Relaxed structures from a DFT study of interstitial He at the I2 stacking fault on (0001) in Re (P63/mmc)

They can include metastable forms and reference structures, such as a clean host or a free molecule. Learned potentials proposed many of the starting structures, and made any amorphous part.

A guest at one site (HeRe144), relaxed in r2SCAN:
145
Lattice="8.2762 -4.7783 0 0 9.5565 0 -1.3794 -0.7964 26.7764" pbc="T T T"
Re 6.9 -2.386 0.008
Re 2.762 0.003 0.007
Re 5.519 0.003 0.01
Re 1.384 2.39 0.007
Re 6.9 2.391 0.008
Re 2.763 4.778 0.01
Re 5.521 4.78 0.008
Re 1.383 7.168 0.008
Re 6.897 -3.986 2.216
Re 2.759 -1.591 2.215
Re 5.515 -1.596 2.216
Re 1.376 0.794 2.218
Re 4.136 0.798 2.22
Re 6.898 0.792 2.214
Re 0.002 3.185 2.215
Re 2.759 3.183 2.22
Re 5.509 3.181 2.215
Re 1.376 5.573 2.216
Re 4.135 5.578 2.214
Re -0.004 7.965 2.216
Re 6.902 -2.387 4.441
Re 5.518 0.002 4.443
Re 6.896 2.391 4.44
Re 2.761 4.777 4.443
Re 5.519 4.777 4.44
Re 1.384 7.171 4.441
Re 4.14 -2.386 4.458
Re 0.002 0.001 4.46
Re 2.76 0.002 4.452
Re 1.382 2.389 4.452
Re 4.138 2.389 4.472
Re 0.004 4.778 4.458
Re 6.888 -3.977 6.656
Re 2.756 -1.6 6.675
Re 5.516 -1.602 6.657
Re 1.375 0.793 6.678
Re 4.142 0.791 6.68
Re 6.9 0.801 6.656
Re -0.008 3.186 6.675
Re 2.756 3.192 6.68
Re 5.524 3.189 6.671
Re 1.371 5.578 6.657
Re 4.144 5.575 6.656
Re 0 7.954 6.656
Re 4.147 -2.366 8.891
Re 6.916 -2.404 8.9
Re -0.042 -0.024 8.857
Re 2.76 0.015 8.914
Re 5.564 -0.024 8.869
Re 1.393 2.383 8.914
Re 4.131 2.385 8.902
Re 6.883 2.375 8.898
Re 0.025 4.774 8.891
Re 2.762 4.831 8.869
Re 5.499 4.773 8.898
Re 1.377 7.191 8.9
Re 1.125 0.65 10.993
Re 4.386 0.657 10.992
Re 2.762 3.47 10.992
Re 6.835 -4.012 11.167
Re 2.759 -1.554 11.175
Re 5.573 -1.625 11.168
Re 6.956 0.764 11.167
Re 0.034 3.166 11.175
Re 5.482 3.165 11.177
Re 1.379 5.639 11.168
Re 4.14 5.642 11.167
Re -0.057 7.926 11.167
He 2.754 1.59 11.769
Re 5.517 -3.185 13.407
Re 1.387 -0.78 13.353
Re 4.133 -0.778 13.35
Re 6.877 -0.785 13.426
Re 0.018 1.591 13.353
Re 5.504 1.589 13.354
Re 1.393 3.968 13.35
Re 4.128 3.972 13.354
Re 6.919 3.994 13.424
Re 2.759 6.348 13.426
Re 0 6.37 13.407
Re 2.76 1.593 13.767
Re 4.145 -2.387 15.633
Re 6.891 -2.403 15.634
Re 0.001 0.001 15.632
Re 5.51 0 15.63
Re 6.896 2.377 15.633
Re 0.005 4.783 15.633
Re 2.755 4.771 15.63
Re 5.507 4.784 15.633
Re 1.365 7.169 15.634
Re 2.754 -0.043 15.687
Re 1.34 2.407 15.687
Re 4.173 2.409 15.689
Re 6.907 -0.801 17.827
Re 6.888 3.977 17.83
Re 2.76 6.382 17.827
Re 5.519 -3.186 17.877
Re 1.37 -0.798 17.902
Re 4.152 -0.798 17.902
Re -0.006 1.585 17.902
Re 2.759 1.593 17.854
Re 5.526 1.584 17.902
Re 1.386 3.995 17.902
Re 4.135 3.993 17.902
Re 0.001 6.372 17.877
Re 4.131 -2.397 20.093
Re 6.892 -2.383 20.095
Re -0.01 -0.006 20.085
Re 2.757 0.004 20.092
Re 5.523 -0.005 20.086
Re 1.382 2.385 20.092
Re 4.133 2.386 20.09
Re 6.9 2.395 20.094
Re -0.01 4.775 20.093
Re 2.757 4.785 20.086
Re 5.524 4.777 20.094
Re 1.382 7.159 20.095
Re 5.52 -3.184 22.319
Re 1.382 -0.797 22.31
Re 4.141 -0.795 22.309
Re 0.001 1.595 22.31
Re 5.521 1.594 22.311
Re 1.382 3.983 22.309
Re 4.142 3.984 22.311
Re 0.002 6.372 22.319
Re 6.901 -0.794 22.353
Re 2.762 1.595 22.356
Re 6.899 3.983 22.352
Re 2.763 6.373 22.353
Re 4.138 -2.387 24.543
Re 6.894 -2.395 24.544
Re 0.003 0.002 24.542
Re 2.756 -0.004 24.539
Re 5.511 0.001 24.542
Re 1.374 2.389 24.539
Re 4.14 2.39 24.542
Re 6.895 2.384 24.543
Re 0.002 4.777 24.543
Re 2.756 4.772 24.542
Re 5.512 4.779 24.543
Re 1.373 7.168 24.544
Re 2.762 -3.185 26.758
Re -1.375 -0.794 26.758
Re 2.761 1.594 26.757
Re -1.377 3.984 26.758

A guest at one site (HeRe144), relaxed in r2SCAN:
145
Lattice="8.2762 -4.7783 0 0 9.5565 0 -1.3794 -0.7964 26.7764" pbc="T T T"
Re 6.894 -3.985 2.234
Re 2.756 -1.595 2.234
Re 5.514 -1.596 2.219
Re 1.376 0.794 2.22
Re 4.136 0.796 2.233
Re 6.895 0.793 2.232
Re -0.002 3.183 2.234
Re 2.758 3.183 2.233
Re 5.515 3.183 2.218
Re 1.375 5.572 2.219
Re 4.135 5.574 2.232
Re -0.003 7.962 2.234
Re 6.899 -2.388 4.442
Re 2.759 0.001 4.442
Re 5.52 -0.001 4.443
Re 1.381 2.388 4.442
Re 6.897 2.391 4.442
Re 2.76 4.78 4.443
Re 5.52 4.776 4.442
Re 1.382 7.167 4.442
Re 4.143 -2.388 4.454
Re 0.003 0.001 4.452
Re 4.139 2.389 4.453
Re 0.004 4.781 4.454
Re 6.895 -3.984 6.676
Re 2.756 -1.594 6.683
Re 5.519 -1.593 6.688
Re 1.378 0.795 6.684
Re 4.138 0.792 6.679
Re 6.893 0.796 6.679
Re -0.002 3.182 6.683
Re 2.755 3.186 6.679
Re 5.518 3.185 6.689
Re 1.381 5.574 6.688
Re 4.136 5.57 6.679
Re -0.002 7.962 6.676
Re 4.147 -2.391 8.873
Re 6.897 -2.394 8.898
Re 0.004 0.001 8.886
Re 2.759 0.006 8.896
Re 5.521 0.003 8.9
Re 1.386 2.385 8.896
Re 4.134 2.386 8.874
Re 6.907 2.391 8.897
Re 0.003 4.786 8.873
Re 2.763 4.779 8.9
Re 5.525 4.785 8.897
Re 1.376 7.169 8.898
Re 2.796 -1.615 11.096
Re 5.537 -1.608 11.148
Re 0 3.227 11.096
Re 5.481 3.163 11.089
Re 1.376 5.599 11.148
Re 6.908 -3.99 11.162
Re 1.368 0.789 11.16
Re 4.118 0.787 11.153
Re 6.9 0.819 11.153
Re 2.741 3.172 11.153
Re 4.16 5.565 11.153
Re -0.001 7.976 11.162
Re 1.625 -0.933 13.27
Re 0.005 1.873 13.27
Re 6.65 3.839 13.273
Re 5.557 -3.207 13.39
Re 4.184 -0.824 13.376
Re 6.9 -0.746 13.376
Re 2.725 1.572 13.391
Re 5.474 1.565 13.374
Re 1.38 4.034 13.376
Re 4.093 3.957 13.374
Re 2.805 6.347 13.376
Re 0.002 6.415 13.39
He -0.002 -0.002 13.967
Re 6.902 -2.395 15.613
Re 2.752 -0.006 15.615
Re 5.515 -0.002 15.642
Re 1.372 2.385 15.615
Re 6.895 2.393 15.614
Re 2.756 4.776 15.642
Re 5.52 4.774 15.614
Re 1.378 7.174 15.613
Re 4.137 -2.392 15.651
Re 4.136 2.387 15.652
Re -0.002 4.777 15.651
Re -0.003 -0.002 15.954
Re 5.524 -3.187 17.837
Re 2.757 1.591 17.835
Re 0.003 6.377 17.837
Re 1.412 -0.813 17.894
Re 4.145 -0.794 17.858
Re 6.895 -0.793 17.855
Re 0.003 1.628 17.894
Re 5.519 1.588 17.858
Re 1.386 3.985 17.858
Re 4.136 3.984 17.858
Re 6.867 3.964 17.892
Re 2.762 6.367 17.855
Re 4.133 -2.388 20.071
Re 6.885 -2.388 20.12
Re -0.001 -0.001 20.088
Re 2.764 0.007 20.12
Re 5.517 -0.001 20.103
Re 1.388 2.389 20.12
Re 4.14 2.389 20.071
Re 6.9 2.379 20.121
Re -0.001 4.773 20.071
Re 2.759 4.777 20.103
Re 5.511 4.785 20.121
Re 1.375 7.156 20.12
Re 5.515 -3.181 22.315
Re 1.381 -0.793 22.31
Re 4.144 -0.8 22.317
Re 6.905 -0.791 22.321
Re 0.004 1.591 22.31
Re 2.767 1.597 22.319
Re 5.515 1.595 22.317
Re 1.38 3.987 22.317
Re 4.139 3.977 22.317
Re 6.901 3.984 22.314
Re 0.003 6.366 22.315
Re 2.768 6.374 22.321
Re 6.895 -2.391 24.542
Re 2.756 -0.004 24.544
Re 5.514 -0.002 24.55
Re 1.376 2.388 24.544
Re 6.893 2.387 24.543
Re 2.756 4.775 24.55
Re 5.514 4.775 24.543
Re 1.378 7.166 24.542
Re 4.137 -2.391 24.569
Re -0.002 -0.002 24.575
Re 4.136 2.387 24.568
Re -0.002 4.777 24.569
Re 2.759 -3.185 26.766
Re 5.523 -3.186 26.771
Re -1.379 -0.797 26.764
Re 1.384 -0.796 26.771
Re 4.141 -0.793 26.772
Re 0.003 1.595 26.771
Re 2.76 1.593 26.763
Re 5.523 1.593 26.772
Re -1.378 3.981 26.766
Re 1.385 3.982 26.772
Re 4.142 3.986 26.772
Re 0.003 6.375 26.771

A guest at one site (HeRe144), relaxed in r2SCAN:
145
Lattice="8.2762 -4.7783 0 0 9.5565 0 -1.3794 -0.7964 26.7764" pbc="T T T"
Re 6.9 -3.986 2.228
Re 2.76 -1.594 2.237
Re 5.519 -1.594 2.228
Re 1.381 0.793 2.229
Re 4.139 0.793 2.228
Re 6.897 0.792 2.228
Re 0.003 3.181 2.237
Re 2.76 3.182 2.228
Re 5.517 3.182 2.237
Re 1.382 5.571 2.228
Re 4.138 5.571 2.228
Re 0.002 7.963 2.228
Re 4.145 -2.399 4.445
Re 6.893 -2.386 4.444
Re 2.765 -0.002 4.446
Re 1.384 2.389 4.446
Re 4.145 2.389 4.447
Re 6.912 2.392 4.446
Re -0.002 4.784 4.445
Re 5.531 4.784 4.445
Re 1.383 7.157 4.444
Re 0.016 0.005 4.46
Re 5.513 0.005 4.459
Re 2.765 4.766 4.459
Re 6.901 -3.978 6.691
Re 2.762 -1.606 6.656
Re 5.513 -1.597 6.689
Re 1.378 0.792 6.724
Re 4.146 0.792 6.724
Re 6.897 0.801 6.692
Re -0.006 3.189 6.656
Re 2.762 3.189 6.724
Re 5.529 3.188 6.654
Re 1.377 5.567 6.689
Re 4.146 5.567 6.692
Re 0.009 7.959 6.691
Re 4.148 -2.427 8.91
Re 6.869 -2.372 8.91
Re 2.763 -0.217 8.891
Re 0.017 0.006 8.904
Re 5.511 0.005 8.904
Re 6.937 2.405 8.91
Re 1.197 2.496 8.891
Re 4.331 2.497 8.891
Re -0.024 4.8 8.91
Re 2.764 4.764 8.903
Re 5.555 4.8 8.91
Re 1.383 7.129 8.91
He 2.764 1.592 8.998
Re 6.903 -3.978 11.161
Re 2.762 -1.613 11.204
Re 5.514 -1.595 11.163
Re 1.381 0.793 11.151
Re 4.145 0.793 11.151
Re 6.897 0.8 11.161
Re -0.012 3.192 11.204
Re 2.763 3.188 11.151
Re 5.536 3.192 11.206
Re 1.379 5.567 11.163
Re 4.145 5.567 11.161
Re 0.01 7.961 11.161
Re 5.522 -3.187 13.375
Re 1.379 -0.795 13.384
Re 4.145 -0.795 13.385
Re 6.896 -0.795 13.382
Re 0.004 1.586 13.384
Re 2.762 1.591 13.368
Re 5.521 1.587 13.386
Re 1.388 3.982 13.385
Re 4.139 3.982 13.386
Re 6.905 3.983 13.383
Re 0.005 6.37 13.375
Re 2.763 6.364 13.382
Re 4.14 -2.393 15.636
Re 6.898 -2.392 15.635
Re 0.002 -0.003 15.642
Re 2.761 -0.002 15.631
Re 5.52 -0.004 15.642
Re 1.382 2.386 15.631
Re 4.137 2.385 15.63
Re 6.897 2.387 15.635
Re 0.001 4.776 15.636
Re 2.759 4.776 15.641
Re 5.519 4.774 15.635
Re 1.381 7.164 15.635
Re 5.522 -3.186 17.849
Re 1.385 -0.798 17.846
Re 4.142 -0.796 17.846
Re 6.902 -0.797 17.849
Re 0.005 1.592 17.846
Re 2.764 1.592 17.848
Re 5.523 1.592 17.846
Re 1.385 3.979 17.845
Re 4.144 3.981 17.846
Re 6.902 3.981 17.849
Re 0.005 6.37 17.849
Re 2.764 6.37 17.849
Re 4.14 -2.392 20.087
Re 6.899 -2.393 20.089
Re 0.002 -0.003 20.085
Re 2.761 -0.003 20.087
Re 5.519 -0.003 20.085
Re 1.381 2.387 20.087
Re 4.139 2.386 20.086
Re 6.898 2.386 20.088
Re 0.002 4.775 20.087
Re 2.76 4.775 20.086
Re 5.519 4.775 20.087
Re 1.381 7.165 20.089
Re 5.524 -3.186 22.308
Re 1.385 -0.796 22.309
Re 4.144 -0.796 22.31
Re 6.903 -0.796 22.307
Re 0.006 1.592 22.309
Re 2.765 1.593 22.306
Re 5.523 1.592 22.309
Re 1.386 3.981 22.31
Re 4.144 3.981 22.309
Re 6.903 3.981 22.309
Re 0.006 6.371 22.307
Re 2.765 6.37 22.307
Re 4.139 -2.393 24.548
Re 6.897 -2.392 24.544
Re 0 -0.004 24.548
Re 2.759 -0.003 24.547
Re 5.518 -0.004 24.548
Re 1.38 2.385 24.547
Re 4.139 2.386 24.544
Re 6.897 2.385 24.547
Re 0.001 4.775 24.548
Re 2.76 4.775 24.548
Re 5.518 4.774 24.547
Re 1.38 7.163 24.544
Re 2.765 -3.186 26.769
Re 5.524 -3.185 26.768
Re -1.373 -0.796 26.765
Re 1.386 -0.797 26.766
Re 4.144 -0.796 26.765
Re 0.007 1.593 26.766
Re 2.766 1.593 26.767
Re 5.525 1.593 26.768
Re -1.373 3.982 26.769
Re 1.386 3.981 26.765
Re 4.145 3.982 26.769
Re 0.007 6.37 26.769

A guest at one site (HeRe144), relaxed in r2SCAN:
145
Lattice="8.2762 -4.7783 0 0 9.5565 0 -1.3794 -0.7964 26.7764" pbc="T T T"
Re 4.141 -2.391 0.025
Re 6.9 -2.391 -0.002
Re 0.003 -0.002 0.024
Re 4.141 2.387 0.029
Re 0.003 4.777 0.025
Re 1.383 7.166 -0.002
Re 6.892 -3.985 2.227
Re 2.754 -1.595 2.229
Re 5.518 -1.595 2.23
Re 1.381 0.794 2.229
Re 4.136 0.79 2.227
Re 6.892 0.793 2.228
Re -0.002 3.177 2.229
Re 2.755 3.182 2.227
Re 5.518 3.183 2.228
Re 1.381 5.571 2.23
Re 4.136 5.567 2.228
Re -0.002 7.956 2.227
Re 4.14 -2.392 4.444
Re 0.002 -0.002 4.444
Re 4.14 2.387 4.446
Re 0.002 4.777 4.444
Re 6.899 -2.391 4.461
Re 2.762 -0.002 4.465
Re 5.52 -0.002 4.464
Re 1.382 2.387 4.465
Re 6.9 2.387 4.463
Re 2.761 4.776 4.464
Re 5.52 4.777 4.463
Re 1.382 7.165 4.461
Re 6.898 -3.986 6.684
Re 2.759 -1.596 6.683
Re 5.516 -1.597 6.685
Re 1.377 0.792 6.683
Re 4.138 0.794 6.684
Re 6.897 0.792 6.685
Re 0.001 3.182 6.683
Re 2.76 3.181 6.684
Re 5.515 3.181 6.68
Re 1.378 5.57 6.685
Re 4.138 5.572 6.685
Re 0 7.962 6.684
Re 4.141 -2.391 8.907
Re 6.9 -2.391 8.899
Re 0.003 -0.002 8.906
Re 2.763 -0.002 8.903
Re 5.52 -0.002 8.898
Re 1.383 2.388 8.903
Re 4.14 2.387 8.912
Re 6.9 2.388 8.898
Re 0.003 4.776 8.907
Re 2.762 4.777 8.898
Re 5.521 4.776 8.898
Re 1.382 7.165 8.899
Re 6.896 -3.983 11.137
Re 2.758 -1.599 11.147
Re 5.517 -1.597 11.137
Re 1.384 0.795 11.147
Re 4.134 0.796 11.149
Re 6.898 0.796 11.137
Re -0.002 3.183 11.147
Re 2.759 3.177 11.149
Re 5.522 3.184 11.146
Re 1.378 5.571 11.137
Re 4.141 5.571 11.137
Re 0.001 7.958 11.137
Re 5.518 -3.188 13.36
Re 1.372 -0.805 13.366
Re 4.145 -0.805 13.367
Re 6.897 -0.799 13.357
Re -0.008 1.585 13.366
Re 2.758 1.589 13.4
Re 5.525 1.587 13.366
Re 1.379 3.987 13.367
Re 4.14 3.987 13.366
Re 6.898 3.979 13.357
Re 0.001 6.368 13.36
Re 2.76 6.367 13.357
Re 2.757 -0.184 15.53
Re 1.222 2.474 15.53
Re 4.29 2.473 15.53
Re 4.133 -2.421 15.62
Re 6.871 -2.378 15.62
Re 0.009 0.002 15.625
Re 5.503 0.002 15.627
Re 6.917 2.401 15.62
Re -0.028 4.785 15.62
Re 2.756 4.76 15.627
Re 5.541 4.784 15.62
Re 1.379 7.134 15.62
He 2.749 1.585 16.373
Re 5.518 -3.188 17.84
Re 1.389 -0.805 17.832
Re 4.13 -0.805 17.831
Re 0 1.6 17.832
Re 5.519 1.6 17.831
Re 1.371 3.974 17.831
Re 4.148 3.974 17.831
Re 0.001 6.367 17.84
Re 6.882 -0.79 17.872
Re 6.913 3.988 17.872
Re 2.76 6.35 17.872
Re 2.76 1.59 18.192
Re 4.144 -2.396 20.083
Re 6.889 -2.399 20.081
Re 0.002 -0.002 20.083
Re 2.756 -0.042 20.134
Re 5.51 -0.002 20.081
Re 1.344 2.403 20.134
Re 4.17 2.404 20.134
Re 6.9 2.379 20.081
Re 0 4.782 20.083
Re 2.756 4.768 20.082
Re 5.513 4.781 20.081
Re 1.37 7.161 20.081
Re 5.519 -3.188 22.327
Re 6.903 -0.802 22.288
Re 2.76 1.59 22.306
Re 6.893 3.976 22.288
Re 0.002 6.369 22.327
Re 2.76 6.374 22.288
Re 1.371 -0.802 22.351
Re 4.15 -0.801 22.352
Re -0.006 1.583 22.351
Re 5.527 1.583 22.351
Re 1.384 3.989 22.352
Re 4.137 3.989 22.351
Re -0.008 -0.008 24.548
Re 2.756 -0.003 24.546
Re 1.378 2.383 24.546
Re 4.133 2.383 24.544
Re 4.13 -2.401 24.551
Re 6.89 -2.388 24.552
Re 5.52 -0.008 24.551
Re 6.896 2.391 24.553
Re -0.011 4.772 24.551
Re 2.756 4.779 24.551
Re 5.522 4.772 24.553
Re 1.38 7.156 24.553
Re 1.382 -0.799 26.768
Re 4.141 -0.799 26.767
Re 0.002 1.591 26.768
Re 5.521 1.592 26.768
Re 1.381 3.981 26.767
Re 4.142 3.98 26.768

A guest at one site (HeRe144), relaxed in r2SCAN:
145
Lattice="8.2762 -4.7783 0 0 9.5565 0 -1.3794 -0.7964 26.7764" pbc="T T T"
Re 5.533 -0.007 0.036
Re 2.761 4.795 0.036
Re 8.266 4.772 0.037
Re 6.885 -3.985 2.236
Re 2.756 -1.583 2.222
Re 5.521 -1.601 2.236
Re 1.375 0.794 2.231
Re 4.137 0.793 2.23
Re 6.903 0.794 2.236
Re 0.007 3.178 2.222
Re 2.756 3.186 2.23
Re 5.504 3.178 2.221
Re 1.374 5.581 2.236
Re 4.139 5.582 2.236
Re -0.009 7.955 2.236
Re 0.003 0.002 4.449
Re 4.138 -2.388 4.457
Re 6.9 -2.386 4.459
Re 2.76 0.002 4.458
Re 5.518 0.001 4.45
Re 1.382 2.389 4.458
Re 4.139 2.39 4.456
Re 6.897 2.392 4.459
Re 0.001 4.777 4.457
Re 2.76 4.777 4.45
Re 5.52 4.777 4.459
Re 1.384 7.169 4.459
Re 6.895 -3.983 6.691
Re 2.757 -1.594 6.693
Re 5.516 -1.594 6.692
Re 1.377 0.795 6.691
Re 4.137 0.795 6.691
Re 6.896 0.795 6.691
Re -0.001 3.184 6.693
Re 2.757 3.185 6.691
Re 5.515 3.184 6.693
Re 1.378 5.573 6.692
Re 4.136 5.574 6.691
Re -0.002 7.962 6.691
Re 4.14 -2.389 8.908
Re 6.899 -2.388 8.906
Re 0.002 0.001 8.91
Re 2.761 0.002 8.906
Re 5.52 0.001 8.909
Re 1.382 2.39 8.906
Re 4.141 2.39 8.907
Re 6.9 2.391 8.906
Re 0.002 4.78 8.908
Re 2.761 4.78 8.909
Re 5.521 4.779 8.906
Re 1.382 7.168 8.906
Re 6.897 -3.982 11.158
Re 2.758 -1.592 11.157
Re 5.517 -1.593 11.157
Re 1.379 0.796 11.157
Re 4.138 0.797 11.158
Re 6.896 0.796 11.158
Re 0 3.184 11.157
Re 2.759 3.185 11.158
Re 5.517 3.185 11.156
Re 1.379 5.574 11.157
Re 4.138 5.574 11.158
Re 0 7.964 11.158
Re 5.517 -3.186 13.376
Re 1.378 -0.796 13.375
Re 4.138 -0.796 13.372
Re 6.896 -0.796 13.375
Re 0 1.591 13.375
Re 2.759 1.592 13.375
Re 5.518 1.593 13.375
Re 1.379 3.982 13.372
Re 4.139 3.982 13.375
Re 6.896 3.981 13.371
Re 0 6.371 13.376
Re 2.759 6.37 13.375
Re 4.136 -2.391 15.626
Re 6.894 -2.391 15.625
Re -0.003 -0.002 15.627
Re 2.756 -0.002 15.627
Re 5.515 -0.001 15.626
Re 1.377 2.388 15.627
Re 4.135 2.387 15.624
Re 6.894 2.388 15.627
Re -0.002 4.777 15.626
Re 2.757 4.777 15.626
Re 5.515 4.776 15.627
Re 1.377 7.166 15.625
Re 5.519 -3.183 17.836
Re 1.38 -0.795 17.837
Re 4.137 -0.795 17.846
Re 6.896 -0.798 17.837
Re 0.002 1.593 17.837
Re 2.76 1.593 17.837
Re 5.518 1.595 17.836
Re 1.38 3.98 17.846
Re 4.14 3.981 17.836
Re 6.9 3.983 17.847
Re 0.003 6.371 17.836
Re 2.757 6.371 17.837
Re 4.141 -2.397 20.073
Re 6.903 -2.397 20.089
Re -0.003 -0.002 20.081
Re 2.757 -0.002 20.08
Re 5.524 -0.003 20.073
Re 1.377 2.389 20.08
Re 4.125 2.381 20.091
Re 6.888 2.381 20.073
Re -0.005 4.785 20.073
Re 2.759 4.785 20.073
Re 5.506 4.775 20.073
Re 1.376 7.177 20.089
Re 5.519 -3.191 22.303
Re 1.381 -0.809 22.326
Re 4.152 -0.803 22.26
Re 6.904 -0.793 22.301
Re -0.01 1.601 22.326
Re 2.772 1.601 22.325
Re 5.52 1.587 22.303
Re 1.38 3.997 22.26
Re 4.134 3.987 22.303
Re 6.886 3.976 22.258
Re -0.004 6.374 22.303
Re 2.765 6.375 22.301
Re 4.166 -2.416 24.542
Re 6.913 -2.401 24.542
Re 5.552 -0.017 24.542
He 1.378 0.795 24.469
Re 4.116 2.376 24.541
Re 6.862 2.363 24.542
Re -0.009 4.816 24.542
Re 2.762 4.817 24.542
Re 5.477 4.761 24.542
Re 1.377 7.187 24.542
Re -0.189 -0.11 24.553
Re 2.943 -0.11 24.555
Re 1.377 2.604 24.555
Re 1.382 -0.804 26.74
Re -0.005 1.598 26.74
Re 2.77 1.599 26.742
Re 2.765 -3.179 26.772
Re 5.522 -3.19 26.77
Re 5.519 1.588 26.77
Re -1.371 3.984 26.772
Re 4.134 3.986 26.77
Re -0.002 6.377 26.77

A guest at one site (HeRe144), relaxed in r2SCAN:
145
Lattice="8.2762 -4.7783 0 0 9.5565 0 -1.3794 -0.7964 26.7764" pbc="T T T"
Re 6.91 -2.394 0.003
Re 4.131 2.385 0.003
Re 1.381 7.182 0.003
He 1.369 0.791 0.775
Re 6.895 -3.996 2.218
Re 2.766 -1.585 2.217
Re 4.135 0.782 2.218
Re 6.896 0.794 2.228
Re 0.01 3.188 2.217
Re 2.744 3.19 2.218
Re 4.135 5.575 2.228
Re -0.014 7.97 2.218
Re 5.532 -1.603 2.262
Re 5.499 3.175 2.262
Re 1.377 5.593 2.262
Re 1.378 0.796 2.593
Re 4.137 -2.394 4.46
Re 6.903 -2.389 4.458
Re -0.032 -0.018 4.519
Re 2.794 -0.017 4.519
Re 5.524 0.007 4.461
Re 1.382 2.429 4.519
Re 4.136 2.388 4.458
Re 6.902 2.384 4.459
Re -0.005 4.781 4.46
Re 2.768 4.781 4.461
Re 5.515 4.786 4.459
Re 1.382 7.174 4.458
Re 6.888 -3.975 6.738
Re 2.756 -1.604 6.738
Re 5.514 -1.591 6.679
Re 1.379 0.797 6.699
Re 4.144 0.803 6.738
Re 6.896 0.797 6.712
Re -0.011 3.189 6.738
Re 2.767 3.188 6.738
Re 5.519 3.187 6.678
Re 1.379 5.572 6.679
Re 4.138 5.574 6.712
Re 0.001 7.954 6.738
Re 4.148 -2.387 8.924
Re 6.896 -2.386 8.922
Re 0.003 0.002 8.916
Re 2.76 0.002 8.917
Re 5.524 -0.004 8.923
Re 1.381 2.39 8.917
Re 4.144 2.393 8.922
Re 6.892 2.392 8.923
Re 0.007 4.787 8.924
Re 2.758 4.787 8.923
Re 5.517 4.773 8.923
Re 1.381 7.165 8.922
Re 6.895 -3.982 11.163
Re 2.76 -1.593 11.164
Re 5.518 -1.592 11.187
Re 1.379 0.797 11.19
Re 4.14 0.797 11.164
Re 6.897 0.797 11.169
Re 0 3.187 11.164
Re 2.759 3.187 11.164
Re 5.517 3.185 11.186
Re 1.38 5.575 11.187
Re 4.138 5.575 11.169
Re -0.002 7.963 11.163
Re 5.518 -3.187 13.383
Re 1.38 -0.796 13.382
Re 4.137 -0.794 13.384
Re 6.899 -0.796 13.384
Re 0 1.593 13.382
Re 2.761 1.594 13.382
Re 5.518 1.592 13.385
Re 1.381 3.98 13.384
Re 4.138 3.984 13.385
Re 6.9 3.984 13.383
Re -0.001 6.372 13.383
Re 2.759 6.373 13.384
Re 4.138 -2.391 15.628
Re 6.896 -2.39 15.636
Re -0.002 -0.001 15.628
Re 2.756 0 15.635
Re 5.516 -0.001 15.633
Re 1.377 2.387 15.635
Re 4.135 2.388 15.63
Re 6.893 2.389 15.636
Re -0.001 4.78 15.628
Re 2.756 4.778 15.633
Re 5.515 4.776 15.636
Re 1.378 7.168 15.636
Re 5.517 -3.184 17.845
Re 1.379 -0.793 17.836
Re 4.139 -0.795 17.841
Re 6.9 -0.796 17.84
Re 0.002 1.592 17.836
Re 2.762 1.595 17.846
Re 5.519 1.594 17.841
Re 1.381 3.982 17.841
Re 4.14 3.983 17.841
Re 6.901 3.985 17.836
Re 0.001 6.371 17.845
Re 2.76 6.374 17.84
Re 4.136 -2.39 20.084
Re 6.897 -2.391 20.076
Re -0.002 -0.001 20.1
Re 2.755 -0.001 20.076
Re 5.516 -0.001 20.068
Re 1.376 2.387 20.076
Re 4.136 2.388 20.085
Re 6.894 2.39 20.076
Re -0.002 4.778 20.084
Re 2.756 4.778 20.068
Re 5.516 4.776 20.076
Re 1.378 7.169 20.076
Re 5.52 -3.184 22.281
Re 1.381 -0.794 22.304
Re 4.142 -0.794 22.291
Re 6.898 -0.794 22.292
Re 0.003 1.594 22.304
Re 2.761 1.595 22.283
Re 5.519 1.593 22.291
Re 1.383 3.985 22.291
Re 4.139 3.984 22.291
Re 6.901 3.984 22.305
Re 0.003 6.373 22.281
Re 2.761 6.371 22.292
Re 4.14 -2.393 24.517
Re 6.885 -2.38 24.538
Re 2.769 0 24.54
Re 5.514 -0.002 24.528
Re 1.385 2.399 24.54
Re 4.13 2.385 24.518
Re 6.888 2.375 24.539
Re -0.003 4.783 24.517
Re 2.755 4.777 24.528
Re 5.5 4.778 24.539
Re 1.381 7.153 24.538
Re -0.002 -0.001 24.554
Re 6.753 3.899 26.647
Re 1.527 -0.876 26.652
Re 0.004 1.761 26.652
Re 2.79 -3.196 26.768
Re 4.168 -0.814 26.769
Re 5.489 1.579 26.768
Re -1.373 4.015 26.768
Re 1.378 4.017 26.769
Re 4.112 3.965 26.768
